Relaxed surfaces of ZrIrSi (Pnma)

Miller indices refer to the conventional cell with roughly a = 6.6 Å, b = 4.0 Å, c = 7.4 Å. A slab's termination, or an adsorbate's site, needn't be the most stable one. Unless it was free, the lattice is the bulk crystal's, which may come from another functional.

A (210) slab (12 Ir, 12 Si and 12 Zr atoms), relaxed in HSE06+D4 with the first 18 atoms held:
36
Lattice="7.3946 0 0 0 10.2932 0 0 0 21.6184" pbc="T T F"
Si 2.82 2.477 6.254
Si 0.878 7.624 6.254
Zr 1.394 4.898 6.614
Zr 2.303 10.045 6.614
Ir 0.58 1.981 7.057
Ir 3.118 7.128 7.057
Ir 4.111 4.249 7.337
Ir 6.981 9.396 7.337
Zr 5.116 1.407 7.539
Zr 5.976 6.553 7.539
Si 6.497 3.784 7.662
Si 4.595 8.93 7.662
Si 0.837 0.449 8.848
Si 2.86 5.595 8.848
Zr 2.31 2.807 9.058
Zr 1.387 7.953 9.058
Ir 0.518 4.99 9.36
Ir 3.18 10.136 9.36
Ir 6.886 2.26 9.736
Ir 4.206 7.407 9.736
Zr 5.095 4.435 10.019
Zr 5.997 9.581 10.019
Si 4.547 1.649 10.232
Si 6.545 6.795 10.232
Si 0.9 3.479 11.412
Si 2.798 8.626 11.412
Zr 1.418 0.703 11.549
Zr 2.279 5.85 11.549
Ir 3.282 3.007 11.701
Ir 0.415 8.154 11.701
Ir 4.277 0.13 12.007
Ir 6.815 5.276 12.007
Zr 5.996 2.365 12.447
Zr 5.096 7.512 12.447
Si 4.579 4.783 12.784
Si 6.512 9.929 12.784

A (210) slab with H added as an adsorbate (1 H, 12 Ir, 12 Si and 12 Zr atoms), relaxed in HSE06+D4 with the first 18 atoms held:
37
Lattice="7.3946 0 0 0 10.2932 0 0 0 21.6184" pbc="T T F"
Si 2.82 2.477 6.254
Si 0.878 7.624 6.254
Zr 1.394 4.898 6.614
Zr 2.303 10.045 6.614
Ir 0.58 1.981 7.057
Ir 3.118 7.128 7.057
Ir 4.111 4.249 7.337
Ir 6.981 9.396 7.337
Zr 5.116 1.407 7.539
Zr 5.976 6.553 7.539
Si 6.497 3.784 7.662
Si 4.595 8.93 7.662
Si 0.837 0.449 8.848
Si 2.86 5.595 8.848
Zr 2.31 2.807 9.058
Zr 1.387 7.953 9.058
Ir 0.518 4.99 9.36
Ir 3.18 10.136 9.36
Ir 6.9 2.253 9.737
Ir 4.191 7.408 9.741
Zr 5.1 4.439 9.996
Zr 6.006 9.561 9.986
Si 4.566 1.64 10.228
Si 6.547 6.809 10.228
Si 0.904 3.474 11.419
Si 2.79 8.623 11.423
Zr 2.316 5.828 11.548
Zr 1.409 0.68 11.55
Ir 3.294 3.01 11.68
Ir 0.428 8.135 11.785
Ir 4.27 0.133 11.997
Ir 6.839 5.287 12.04
Zr 5.993 2.375 12.443
Zr 5.081 7.524 12.45
Si 6.492 9.935 12.747
Si 4.605 4.785 12.753
H 0.577 6.588 12.753
